Relaxed structures from a DFT study of interstitial O at the (011) twin boundary in C54 TiSi2

They can include metastable forms and reference structures, such as a clean host or a free molecule. Learned potentials proposed many of the starting structures, and made any amorphous part.

A bicrystal and its third vector (OSi128Ti64), relaxed in r2SCAN:
193
Lattice="9.5577 5.9227 0.0001 -9.5577 5.9227 -0.0002 0.0004 -0.0001 23.9439" pbc="T T T"
Ti -0.639 1.71 0
Ti -4.142 4.668 0
Ti 0.636 4.669 0
Ti 5.415 4.669 0
Ti -5.418 7.63 0
Ti -0.64 7.629 0
Ti 4.141 7.631 0
Ti 0.636 10.59 0
Si -3 2.645 1.154
Si 1.776 2.646 1.154
Si -6.56 5.608 1.154
Si -1.779 5.605 1.154
Si 2.999 5.607 1.154
Si 7.779 5.606 1.154
Si -3.002 8.568 1.154
Si 1.776 8.568 1.154
Si 0.602 0.645 1.992
Si -5.384 3.609 1.992
Si -0.606 3.607 1.993
Si 4.173 3.608 1.992
Si -4.176 6.569 1.993
Si 0.602 6.568 1.993
Si 5.383 6.569 1.992
Si -0.607 9.529 1.992
Ti -1.779 1.57 3.028
Ti -3.002 4.534 3.027
Ti 1.778 4.532 3.026
Ti 6.555 4.532 3.027
Ti -6.559 7.495 3.025
Ti -1.78 7.492 3.026
Ti 3 7.495 3.026
Ti 1.776 10.453 3.024
Si 0.589 2.505 3.979
Si -5.371 5.466 3.979
Si -0.59 5.466 3.98
Si 4.189 5.467 3.979
Si -4.193 8.427 3.98
Si 0.587 8.427 3.977
Si 5.369 8.426 3.975
Si -0.591 11.386 3.976
Si -1.787 3.516 5.021
Si 2.99 3.517 5.02
Si -7.773 6.472 5.017
Si -2.994 6.477 5.02
Si 1.784 6.481 5.017
Si 6.565 6.478 5.021
Si -1.788 9.439 5.019
Si 2.99 9.438 5.014
Ti -0.601 1.469 5.97
Ti -4.184 4.437 5.974
Ti 0.595 4.442 5.979
Ti 5.377 4.438 5.977
Ti -5.378 7.399 5.982
Ti -0.599 7.402 5.976
Ti 4.183 7.404 5.972
Ti 0.592 10.359 5.975
Si -2.991 2.4 6.931
Si 1.775 2.39 6.914
Si -6.571 5.352 6.925
Si -1.791 5.36 6.931
Si 2.995 5.372 6.923
Si 7.767 5.353 6.936
Si -2.984 8.315 6.927
Si 1.786 8.324 6.925
Si 4.185 3.406 7.949
Si 0.579 0.447 7.981
Si -5.366 3.413 7.974
Si -0.605 3.411 7.962
Si -4.185 6.37 7.978
Si 0.587 6.386 7.976
Si 5.377 6.373 7.958
Si -0.592 9.33 7.979
Ti -1.777 1.38 8.929
Ti -3 4.341 8.933
Ti 6.553 4.342 8.936
Ti 1.772 4.353 8.876
Ti -6.562 7.273 8.892
Ti -1.777 7.296 8.936
Ti 2.993 7.32 8.925
Ti 1.778 10.262 8.93
Si 0.588 2.291 9.905
Si -5.382 5.261 9.971
Si -0.59 5.253 9.965
Si 4.216 5.376 9.972
Si -4.119 8.177 9.963
Si 0.608 8.219 9.971
Si 5.382 8.232 9.967
Si -0.605 11.182 9.969
Si 3.274 3.306 10.522
Si -1.777 3.264 10.812
Si -7.784 6.206 10.807
Si -2.979 6.2 10.819
Si 1.787 6.205 10.811
Si 6.584 6.241 10.819
Si -1.773 9.186 10.815
Si 2.995 9.192 10.817
Ti -0.631 1.242 11.972
O 2.444 3.029 11.972
Ti 0.658 4.144 11.972
Ti -4.154 4.195 11.972
Ti 5.44 4.224 11.972
Ti -5.468 7.169 11.972
Ti -0.623 7.164 11.972
Ti 4.148 7.17 11.972
Ti 0.629 10.113 11.972
Si -1.777 3.264 13.131
Si -7.784 6.206 13.137
Si -2.98 6.2 13.125
Si 1.787 6.205 13.132
Si 6.584 6.241 13.125
Si -1.774 9.186 13.129
Si 2.995 9.192 13.126
Si 3.273 3.305 13.421
Si 0.588 2.291 14.039
Si -5.382 5.261 13.973
Si -0.59 5.253 13.979
Si 4.216 5.375 13.972
Si -4.119 8.177 13.981
Si 0.608 8.219 13.973
Si 5.382 8.231 13.977
Si -0.604 11.182 13.975
Ti -1.777 1.38 15.015
Ti -3 4.341 15.011
Ti 6.554 4.342 15.009
Ti -1.777 7.295 15.008
Ti 2.993 7.32 15.019
Ti 1.778 10.261 15.014
Ti 1.772 4.353 15.068
Ti -6.562 7.273 15.051
Si 0.579 0.447 15.963
Si -5.366 3.413 15.97
Si -0.605 3.41 15.982
Si 4.185 3.405 15.995
Si -4.185 6.37 15.966
Si 0.587 6.386 15.968
Si 5.377 6.373 15.986
Si -0.592 9.33 15.965
Si -2.991 2.399 17.012
Si 1.775 2.39 17.03
Si -6.57 5.351 17.019
Si -1.79 5.36 17.012
Si 2.995 5.372 17.021
Si 7.767 5.353 17.009
Si -2.984 8.315 17.017
Si 1.786 8.324 17.019
Ti -0.601 1.468 17.974
Ti -4.184 4.437 17.969
Ti 0.596 4.442 17.965
Ti 5.377 4.438 17.967
Ti -5.377 7.398 17.961
Ti -0.598 7.401 17.968
Ti 4.184 7.404 17.972
Ti 0.592 10.359 17.969
Si -1.786 3.516 18.922
Si 2.991 3.517 18.924
Si -7.773 6.472 18.927
Si -2.993 6.477 18.924
Si 1.785 6.481 18.926
Si 6.565 6.478 18.923
Si -1.787 9.439 18.925
Si 2.991 9.438 18.93
Si 0.589 2.505 19.965
Si -5.37 5.466 19.965
Si -0.59 5.466 19.964
Si 4.189 5.467 19.965
Si -4.192 8.426 19.964
Si 0.588 8.427 19.967
Si 5.37 8.426 19.968
Si -0.59 11.386 19.968
Ti -1.778 1.57 20.916
Ti -3.001 4.534 20.916
Ti 1.778 4.532 20.918
Ti 6.556 4.532 20.918
Ti -6.558 7.495 20.918
Ti -1.779 7.492 20.918
Ti 3.001 7.495 20.918
Ti 1.777 10.453 20.92
Si 0.603 0.645 21.952
Si -5.384 3.608 21.951
Si -0.605 3.607 21.95
Si 4.173 3.607 21.952
Si -4.175 6.569 21.951
Si 0.603 6.568 21.951
Si 5.384 6.568 21.952
Si -0.607 9.529 21.952
Si -2.999 2.645 22.789
Si 1.777 2.646 22.79
Si -6.559 5.608 22.79
Si -1.779 5.605 22.79
Si 3 5.607 22.79
Si 7.779 5.606 22.79
Si -3.002 8.568 22.79
Si 1.777 8.568 22.79

A bicrystal and its third vector (OSi32Ti16), relaxed in r2SCAN:
{"group": "Pm", "cell": {"a": 4.779, "b": 24.069, "c": 5.923, "beta": 90.0}, "sites": [["O", "1a", 0.5148, 0, 0.5084], ["Si", "2c", 0.122, 0.3348, 0.4242], ["Si", "2c", 0.122, 0.1686, 0.0786], ["Si", "2c", 0.1253, 0.4173, 0.1099], ["Si", "2c", 0.1321, 0.088, 0.3783], ["Si", "2c", 0.3708, 0.452, 0.4478], ["Si", "2c", 0.372, 0.2916, 0.0945], ["Si", "2c", 0.3727, 0.2129, 0.4051], ["Si", "2c", 0.3804, 0.0487, 0.0428], ["Si", "2c", 0.6241, 0.2123, 0.9062], ["Si", "2c", 0.6251, 0.2916, 0.595], ["Si", "2c", 0.6267, 0.4521, 0.9478], ["Si", "2c", 0.6826, 0.061, 0.5576], ["Si", "2c", 0.872, 0.4173, 0.61], ["Si", "2c", 0.8726, 0.1695, 0.5766], ["Si", "2c", 0.8755, 0.3347, 0.9243], ["Si", "2c", 0.8852, 0.0843, 0.9047], ["Ti", "1a", 0.142, 0, 0.6995], ["Ti", "1a", 0.8576, 0, 0.2097], ["Ti", "1b", 0.1322, 0.5, 0.789], ["Ti", "1b", 0.8651, 0.5, 0.2896], ["Ti", "2c", 0.1236, 0.2516, 0.7504], ["Ti", "2c", 0.37, 0.13, 0.7357], ["Ti", "2c", 0.3709, 0.3744, 0.7663], ["Ti", "2c", 0.626, 0.1297, 0.2299], ["Ti", "2c", 0.6266, 0.3742, 0.2664], ["Ti", "2c", 0.8729, 0.2517, 0.2509]]}
